Relaxed structures: amorphous Ge9Se55Te36

A learned potential made each cell by melting and quenching, and DFT then relaxed it at 0 K.

A cell of the glass, with its volume free (Ge9Se55Te36), relaxed in r2SCAN+rVV10:
100
Lattice="14.8474 0 0 0 14.8474 0 0 0 14.8474" pbc="T T T"
Te 11.908 13.371 0.046
Se 5.191 14.716 0.188
Se 0.285 0.7 0.345
Se 3.303 11.013 0.29
Te 0.005 3.987 0.528
Ge 1.215 11.982 0.922
Te 9.265 13.374 1.004
Te 7.721 5.835 1.058
Te 12.491 0.992 1.196
Se 14.262 10.472 1.376
Te 12.116 4.606 1.688
Te 1.281 6.114 1.734
Se 4.182 7.822 1.728
Te 5.974 13.332 2.206
Se 8.211 9.83 2.278
Te 7.082 2.661 2.463
Te 4.256 3.513 2.487
Te 4.464 10.344 2.479
Te 9.73 0.801 2.632
Se 3.102 1.25 2.811
Se 5.779 6.518 2.806
Te 11.493 7.907 2.952
Se 10.421 10.203 3.018
Se 1.457 13.01 3.045
Ge 14.386 11.657 3.444
Te 13.459 0.482 3.91
Se 12.469 13.034 4.047
Te 6.622 0.524 4.166
Te 2.048 5.142 4.24
Te 10.845 3.213 4.498
Se 9.242 5.248 4.505
Te 7.024 9.321 4.485
Se 14.517 4.084 4.603
Se 14.767 9.784 4.871
Te 3.918 0.9 5.217
Se 10.746 6.922 5.205
Se 6.598 11.769 5.196
Se 8.764 12.573 5.67
Se 3.735 8.569 5.841
Se 1.177 0.882 6.051
Se 5.198 4.788 6.37
Se 2.807 12.135 6.406
Te 1.563 7.471 6.801
Ge 0.801 10.906 6.763
Se 10.364 2.388 6.862
Te 14.315 3.311 7.019
Se 5.537 8.288 7.328
Te 7.69 1.583 7.365
Se 14.209 12.702 7.397
Ge 1.466 13.841 7.394
Te 2.884 4.562 7.592
Te 13.565 5.915 7.897
Se 8.618 12.836 7.995
Se 5.549 0.008 8.08
Te 6.677 4.035 8.289
Te 11.835 0.064 8.578
Te 9.302 5.907 8.575
Se 1.066 9.365 8.55
Se 5.69 10.263 8.642
Se 3.052 2.305 8.766
Se 9.132 10.734 8.906
Te 11.671 11.088 9.044
Se 11.222 7.418 9.448
Se 13.726 1.372 9.593
Se 2.082 14.096 9.69
Te 11.252 3.043 9.962
Se 0.225 5.799 9.981
Ge 6.146 0.25 10.339
Te 0.668 12.054 10.414
Se 11.724 13.15 10.491
Se 8.481 14.812 10.529
Se 9.162 4.428 10.693
Se 5.443 9.263 10.757
Ge 3.762 3.089 10.919
Se 3.826 5.449 11.23
Se 13.429 9.205 11.328
Se 9.803 7.908 11.352
Se 5.046 13.325 11.446
Se 5.896 2.284 11.572
Se 13.701 5.29 11.826
Te 2.768 8.744 11.963
Te 6.099 6.444 12.183
Te 7.843 10.178 12.232
Se 2.289 11.234 12.239
Se 1.975 2.258 12.277
Te 11.746 1.728 12.36
Ge 11.409 9.178 12.619
Ge 13.971 7.45 12.855
Se 8.603 14.274 12.93
Se 10.38 11.209 13.105
Ge 6.384 13.475 13.381
Se 9.72 2.549 13.705
Se 7.947 8.16 13.807
Se 1.197 7.871 13.873
Se 0.606 13.552 14.025
Se 6.293 4.712 14.158
Te 10.631 4.924 14.21
Se 6.523 11.241 14.189
Te 2.757 3.504 14.35
Se 12.184 7.83 14.439

A cell of the glass, with its volume free (Ge9Se55Te36), relaxed in r2SCAN+rVV10:
100
Lattice="14.7838 0 0 0 14.7838 0 0 0 14.7838" pbc="T T T"
Se 14.46 9.728 0.089
Se 10.461 14.499 0.168
Te 12.304 1.459 0.57
Se 7.746 11.766 0.579
Te 2.592 0.177 0.659
Te 5.841 4.701 0.975
Se 13.302 6.664 1.092
Se 7.104 2.482 1.195
Se 0.316 3.324 1.166
Se 11.051 3.526 1.392
Te 6.583 8.193 1.527
Te 0.735 13.145 1.747
Se 11.068 12.875 1.764
Se 10.585 9.423 2.067
Se 4.669 14.279 2.249
Te 3.246 10.327 2.409
Ge 14.567 5.205 2.589
Ge 11.79 7.485 2.746
Te 2.187 6.211 2.875
Te 1.519 1.99 3.059
Ge 8.719 8.239 3.051
Te 7.224 12.151 3.12
Se 9.897 6.152 3.336
Se 4.81 8.394 3.362
Ge 9.534 13.292 3.538
Se 8.852 0.771 3.637
Se 3.716 3.228 3.572
Te 13.611 10.431 3.953
Te 10.988 2.022 4.151
Te 4.207 0.809 4.441
Se 13.315 4.734 4.54
Se 6.776 5.567 4.452
Se 13.383 7.923 4.5
Se 8.169 9.182 5.199
Se 3.951 11.921 5.441
Se 10.688 12.273 5.351
Se 7.646 3.426 5.59
Te 1.915 6.894 5.597
Se 2.701 9.975 5.676
Se 0.523 13.112 5.669
Ge 0.417 10.75 5.955
Se 9.891 3.443 6.073
Ge 7.146 7.22 6.116
Se 6.995 13.313 6.073
Te 0.755 4.505 6.249
Te 10.86 7.663 6.561
Se 13.838 1.371 6.814
Ge 9.097 12.842 7.013
Se 5.133 7.542 7.388
Se 3.259 4.237 7.499
Ge 14.31 13.979 7.613
Te 7.28 0.973 7.673
Se 12.4 5.93 7.829
Se 8.647 6.461 7.799
Se 14.301 9.558 7.836
Se 11.36 9.707 7.819
Se 3.003 1.91 7.895
Te 4.504 12.602 7.921
Se 9.682 0.166 7.952
Te 6.543 4.571 8.498
Se 1.466 8.213 8.454
Se 12.426 12.85 8.528
Se 9.123 11.179 8.729
Te 14.252 2.476 9.121
Te 5.917 9.342 9.064
Te 2.243 11.878 9.269
Se 8.198 2.856 9.371
Se 1.105 14.195 9.391
Se 11.038 5.647 9.756
Se 11.967 1.714 10.02
Te 0.258 6.43 10.043
Te 4.28 1.483 10.064
Te 3.169 5.938 10.124
Te 7.202 12.377 10.07
Se 7.9 8.339 10.427
Se 5.83 5.403 10.7
Te 13.499 12.552 10.941
Ge 11.895 3.82 11.051
Te 2.368 2.866 11.584
Se 14.053 4.223 11.897
Te 12.209 8.417 11.873
Se 9.001 0.643 11.966
Te 11.572 11.084 12.237
Se 8.42 13.176 12.173
Se 6.936 1.803 12.254
Se 9.931 3.909 12.39
Se 3.519 7.307 12.394
Te 0.115 8.49 12.598
Se 7.379 9.262 12.56
Te 0.796 0.742 12.701
Se 2.65 13.853 12.938
Se 7.099 5.458 13.611
Se 3.969 3.684 13.819
Te 8.705 7.407 13.861
Te 2.371 5.691 13.951
Te 11.248 5.223 14.184
Se 6.132 1.083 14.341
Te 13.88 12.165 14.415
Te 5.484 12.283 14.371
Se 3.956 10.246 14.769

A cell of the glass, with its volume free (Ge9Se55Te36), relaxed in r2SCAN+rVV10:
100
Lattice="14.8366 0 0 0 14.8366 0 0 0 14.8366" pbc="T T T"
Se 13.34 8.004 0.092
Te 3.927 1.115 0.261
Se 11.667 4.463 0.403
Se 2.661 10.049 0.554
Se 6.434 10.562 1.04
Se 3.675 3.485 1.212
Te 13.996 4.966 1.293
Se 1.798 8.004 1.294
Ge 11.341 8.418 1.325
Se 14.726 2.415 1.387
Ge 6.716 12.927 1.422
Se 4.726 6.752 1.514
Se 9.06 13.263 1.577
Se 6.719 5.569 1.823
Se 12.369 14.025 2.014
Se 7.654 2.34 2.071
Se 11.335 10.635 2.159
Te 9.901 1.376 2.581
Ge 1.857 2.978 2.612
Se 8.126 7.18 2.804
Te 4.569 10.241 2.753
Te 14.759 14.532 2.9
Se 11.26 7.032 3.277
Te 0.542 11.85 3.316
Se 10.636 3.739 3.509
Se 5.502 13.379 3.467
Se 1.353 5.053 3.661
Se 13.324 7.915 4.02
Se 6.363 2.366 4.134
Te 2.618 1.019 4.21
Ge 12.229 10.023 4.283
Te 12.956 3.67 4.513
Se 6.495 10.187 4.731
Te 3.613 5.714 4.807
Te 6.956 0.082 4.938
Te 7.062 7.764 5.084
Se 1.72 9.112 5.215
Se 13.691 11.646 5.208
Te 9.363 11.958 5.31
Se 10.551 9.833 5.982
Se 3.258 10.559 6.171
Se 8.06 4.749 6.269
Se 10.983 13.701 6.33
Te 1.478 1.993 6.497
Te 1.943 6.94 6.598
Se 14.128 0.555 6.709
Te 10.397 5.515 6.653
Se 4.128 13.845 6.807
Te 12.461 2.479 6.959
Se 4.389 3.082 7.228
Te 1.985 12.575 7.241
Se 13.549 8.123 7.77
Te 7.487 2.692 7.974
Te 6.022 12.318 7.969
Te 5.498 5.686 8.227
Te 9.666 14.624 8.308
Se 6.25 8.239 8.521
Se 9.931 7.091 8.673
Se 14.23 10.108 8.77
Te 8.706 10.729 9.011
Se 3.908 2.095 9.316
Se 0.32 5.006 9.256
Se 3.271 6.234 9.38
Ge 12.171 7.148 9.491
Te 9.569 3.094 9.712
Se 12.853 4.859 9.794
Se 1.538 9.642 9.834
Se 0.691 0.68 9.887
Te 5.971 0.964 10.298
Te 10.18 12.775 10.318
Se 5.536 13.242 10.278
Te 1.395 12.085 10.455
Se 13.722 14.106 10.491
Ge 6.367 8.661 10.839
Se 8.761 5.062 11.153
Te 11.784 0.728 11.278
Se 8.545 9.526 11.271
Se 12.289 8.629 11.351
Ge 1.128 4.942 11.508
Se 3.518 4.944 11.452
Te 4.466 10.276 11.596
Te 1.915 1.267 12.104
Se 6.244 6.881 12.434
Se 0.67 7.032 12.555
Se 0.385 3.145 12.866
Se 12.089 4.917 12.946
Te 0.146 11.066 12.858
Ge 11.794 7.271 13.257
Te 7.802 0.902 13.515
Te 8.564 4.031 13.485
Te 5.908 2.952 13.638
Se 11.65 11.852 13.56
Se 12.214 0.998 13.778
Te 9.242 12.778 13.822
Te 4.692 8.487 13.859
Se 6.084 13.777 14.066
Te 2.582 6.342 14.222
Se 9.782 7.92 14.415
Se 0.324 13.088 14.365
Ge 12.846 13.666 14.546

A cell of the glass, with its volume free (Ge9Se55Te36), relaxed in r2SCAN+rVV10:
100
Lattice="14.8655 0 0 0 14.8655 0 0 0 14.8655" pbc="T T T"
Se 14.343 5.758 0.362
Se 10.478 7.213 0.499
Te 8.19 13.299 0.476
Se 14.791 1.983 0.657
Te 6.538 8.217 0.67
Se 6.201 0.828 0.882
Se 6.402 5.712 1.153
Se 4.287 9.078 1.474
Se 11.685 10.984 1.493
Ge 12.316 6.129 1.554
Te 10.245 0.738 1.728
Se 14.8 13.32 1.722
Ge 14.37 3.932 1.903
Se 5.912 2.86 2.053
Se 3.061 0.385 2.166
Ge 10.904 8.842 2.209
Ge 0.676 0.591 2.449
Se 12.044 3.952 2.473
Te 1.868 11.815 2.582
Se 2.602 6.158 2.82
Te 0.237 9.596 2.808
Se 7.937 12.417 2.834
Se 12.598 7.642 3.378
Se 8.947 9.177 3.544
Se 8.891 1.686 3.632
Te 4.096 2.046 3.76
Se 4.352 9.383 3.839
Te 1.159 4.196 3.942
Te 6.426 14.472 4.101
Se 4.412 12.972 4.341
Se 5.983 5.325 4.59
Se 9.857 5.434 4.563
Ge 2.727 7.742 4.563
Te 14.721 1.374 4.742
Te 9.985 13.732 4.713
Te 11.274 11.206 4.942
Se 0.788 8.914 5.266
Te 9.647 7.78 5.615
Te 8.011 4.142 5.694
Se 13.342 12.487 5.854
Se 6.721 10.473 6.217
Te 2.549 0.727 6.473
Se 6.584 0.823 6.522
Se 12.848 6.849 6.622
Te 4.306 11.602 6.555
Ge 5.22 5.897 6.749
Se 3.046 6.783 6.757
Se 1.766 13.232 6.831
Se 13.052 3.07 6.857
Te 11.583 14.58 6.896
Se 9.75 1.66 7.576
Te 14.4 5.075 7.64
Te 13.838 10.622 7.722
Se 4.85 0.109 7.814
Se 5.251 3.861 8.004
Se 6.758 7.171 8.112
Te 7.792 11.78 8.098
Te 11.011 6.703 8.471
Se 11.383 2.951 8.621
Te 9.911 9.472 8.589
Te 4.392 9.36 9.042
Te 14.808 0.348 9.158
Se 11.907 10.985 9.287
Se 0.081 8.365 9.398
Te 1.505 2.657 9.489
Se 2.325 10.802 9.455
Ge 6.38 5.298 9.572
Se 8.403 4.366 10.299
Te 6.198 10.955 10.35
Te 13.466 6.642 10.466
Te 7.415 0.459 10.557
Te 12.599 0.933 10.605
Se 4.407 5.661 10.835
Se 9.407 12.045 11.111
Te 9.762 6.423 11.509
Se 0.281 3.458 11.669
Se 0.828 5.69 11.7
Te 1.552 9.733 11.702
Se 1.988 13.692 11.827
Se 14.84 12.471 12.046
Se 5.514 14.492 12.086
Se 12.096 7.908 12.298
Te 9.429 14.391 12.27
Se 5.24 6.966 12.64
Se 11.427 4.845 12.835
Se 6.552 3.359 12.864
Te 9.261 10.281 12.934
Se 10.747 2.621 12.962
Te 3.859 10.479 13.118
Te 13.665 14.581 13.091
Se 3.032 2.158 13.367
Ge 5.291 1.491 13.562
Ge 5.291 5.018 14.035
Te 12.717 10.422 14
Te 3.096 12.984 14.016
Se 7.202 11.172 14.097
Se 11.684 13.554 14.168
Se 3.108 4.151 14.611
Se 9.13 2.137 14.666
Se 14.86 9.416 14.655

A cell of the glass, with its volume free (Ge9Se55Te36), relaxed in r2SCAN+rVV10:
100
Lattice="14.7838 0 0 0 14.7838 0 0 0 14.7838" pbc="T T T"
Te 0.442 13.844 0.222
Te 6.715 4.091 0.272
Te 2.973 10.767 0.526
Ge 2.223 7.221 0.939
Se 11.144 7.217 0.931
Te 2.809 3.542 0.958
Se 9.176 3.929 0.958
Te 4.269 0.087 1.386
Ge 8.305 9.284 1.402
Se 3.945 8.699 1.672
Te 13.257 12.489 1.657
Se 8.923 12.6 1.866
Te 10.809 9.547 1.968
Se 12.437 4.116 2.073
Ge 9.451 6.03 2.127
Se 7.406 7.238 2.229
Se 0.936 5.76 2.35
Se 14.39 10.338 2.308
Se 7.143 11.147 2.315
Se 6.304 1.266 2.545
Se 0.344 1.348 2.926
Se 11.323 0.574 3.494
Ge 13.01 2.282 3.501
Se 4.79 13.303 3.742
Te 2.335 12.147 4.139
Ge 12.167 5.19 4.197
Se 8.624 2.593 4.373
Te 6.53 4.136 4.45
Se 9.934 5.911 4.462
Ge 5.061 0.768 4.579
Ge 0.706 6.688 4.564
Te 12.649 13.51 4.647
Te 4.306 6.835 4.668
Se 13.19 7.262 4.702
Se 5.554 9.068 4.703
Se 1.96 8.654 4.773
Se 3.297 2.345 5.034
Te 14.714 10.541 4.996
Te 1.151 1.009 5.354
Se 13.07 3.457 5.575
Se 8.834 13.335 5.574
Ge 8.362 0.849 5.998
Se 1.609 5.039 6.088
Se 2.434 13.082 6.474
Se 11.594 10.219 6.622
Se 6.119 0.988 6.738
Se 6.16 9.216 6.965
Te 6.461 5.218 7.055
Te 8.3 7.868 7.142
Te 10.949 13.625 7.127
Se 9.337 10.354 7.154
Se 3.39 11.069 7.463
Se 10.049 1.225 7.647
Se 2.797 6.469 7.576
Te 10.581 4.838 7.827
Te 0.608 9.802 7.937
Se 8.273 3.859 8.348
Se 13.959 6.559 8.314
Te 0.757 0.297 9.02
Te 12.782 10.234 8.998
Se 12.991 0.291 9.148
Se 1.087 2.892 9.077
Te 6.802 13.502 9.262
Se 10.444 6.842 9.439
Te 1.311 6.123 9.667
Se 3.324 11.823 9.659
Te 0.6 11.813 9.842
Te 4.533 8.485 9.967
Te 4.61 0.414 10.132
Se 5.159 5.992 10.226
Ge 12.613 6.497 10.266
Se 9.624 9.774 10.811
Te 6.162 2.615 10.924
Se 10.195 12.072 11.08
Te 2.467 2.991 11.226
Se 6.584 11.891 11.173
Se 10.171 2.57 11.289
Se 13.126 4.364 11.256
Te 7.428 5.849 11.415
Te 12.059 14.682 11.668
Se 13.109 8.167 11.887
Te 2.618 8.511 11.995
Se 12.706 12.228 12.128
Se 3.949 13.959 12.205
Te 8.324 1.206 12.409
Te 0.694 1.532 12.849
Se 9.987 8.757 12.872
Se 0.394 12.335 12.932
Te 11.233 4.273 12.98
Se 4.065 10.436 13.081
Te 14.45 6.392 13.255
Te 6.471 13.281 13.314
Se 6.913 6.34 13.837
Se 7.887 9.524 13.816
Te 9.338 12.386 13.943
Se 10.363 14.743 14.068
Se 3.956 1.969 14.174
Se 3.149 5.599 14.204
Se 0.69 8.539 14.457
Se 0.217 3.182 14.616

A cell of the glass, with its volume free (Ge9Se55Te36), relaxed in r2SCAN+rVV10:
100
Lattice="14.8528 0 0 0 14.8528 0 0 0 14.8528" pbc="T T T"
Se 1.536 12.902 0.086
Te 4.763 4.265 0.238
Ge 14.603 4.011 0.645
Se 7.344 7.268 0.677
Se 14.43 6.412 0.863
Te 10.426 0.062 0.994
Ge 12.132 5.758 1.044
Te 3.478 7.494 1.225
Te 8.993 10.599 1.176
Se 1.682 2.976 1.33
Te 4.624 11.461 1.679
Te 5.781 2.025 1.95
Se 12.586 3.575 1.916
Se 2.692 9.806 2.016
Se 13.993 9.251 2.296
Se 0.956 13.488 2.316
Te 14.377 0.759 2.407
Ge 8.76 6.465 2.38
Se 11.033 7.37 2.39
Te 13.044 11.645 2.622
Te 8.719 3.904 2.978
Se 6.879 14.439 3.013
Te 11.921 14.593 3.326
Se 10.816 10.541 3.479
Se 6.216 10.822 3.553
Se 4.247 7.042 3.688
Se 4.406 4.746 3.895
Se 7.855 7.521 4.319
Te 0.312 8.741 4.537
Te 2.163 3.65 4.565
Se 10.536 4.613 4.593
Se 3.831 13.961 4.691
Te 9.276 12.029 4.998
Ge 7.104 0.275 5.206
Se 0.974 11.2 5.186
Ge 5.271 12.17 5.32
Se 9.252 1.258 5.452
Se 12.971 6.102 5.558
Se 5.374 1.841 5.77
Te 9.735 6.834 5.919
Te 13.408 11.838 6.03
Se 13.989 2.6 6.084
Te 6.756 3.948 6.242
Te 12.964 8.771 6.311
Se 4.194 10.475 6.55
Te 1.874 13.867 6.455
Se 6.947 13.225 6.7
Se 8.794 2.759 7.213
Ge 13.846 4.728 7.236
Se 6.098 7.396 7.164
Se 10.589 12.286 7.166
Te 2.684 3.822 7.285
Te 12.561 1.161 7.696
Te 8.442 9.087 7.727
Se 1.08 5.694 7.878
Ge 2.932 11.946 7.914
Se 10.93 9.961 8.37
Te 14.363 12.738 8.608
Se 4.448 0.213 8.928
Se 1.118 10.765 8.929
Te 4.506 7.239 9.045
Se 12.506 4.535 9.227
Se 8.173 5.275 9.167
Se 8.802 0.281 9.392
Se 11.417 7.546 9.51
Se 4.395 12.808 9.606
Se 13.414 2.381 9.735
Ge 9.102 7.437 9.662
Te 2.457 1.193 10.228
Se 4.645 9.726 10.166
Se 7.736 11.625 10.37
Te 6.951 1.434 10.724
Se 9.707 4.18 10.743
Te 5.384 5.119 10.659
Te 9.738 13.215 10.785
Se 2.809 4.906 10.949
Te 1.047 13.3 11.49
Se 7.945 7.852 11.681
Se 1.34 8.34 11.765
Ge 8.482 10.122 12.069
Te 12.344 0.079 12.315
Se 8.285 3.06 12.257
Te 3.367 9.758 12.366
Se 10.8 10.479 12.363
Se 14.232 11.529 12.413
Se 14.825 0.564 12.589
Te 3.629 2.298 12.57
Te 1.918 6.176 12.964
Te 5.065 13.308 13.024
Se 14.08 3.624 13.146
Te 11.556 3.251 13.26
Se 10.889 5.681 13.869
Se 7.155 10.531 13.992
Se 3.658 0.228 14.127
Se 7.022 5.273 14.327
Se 0.593 10.835 14.319
Se 11.853 13.442 14.335
Te 7.394 13.675 14.545
Te 10.861 9.159 14.585
Se 7.26 1.388 14.769
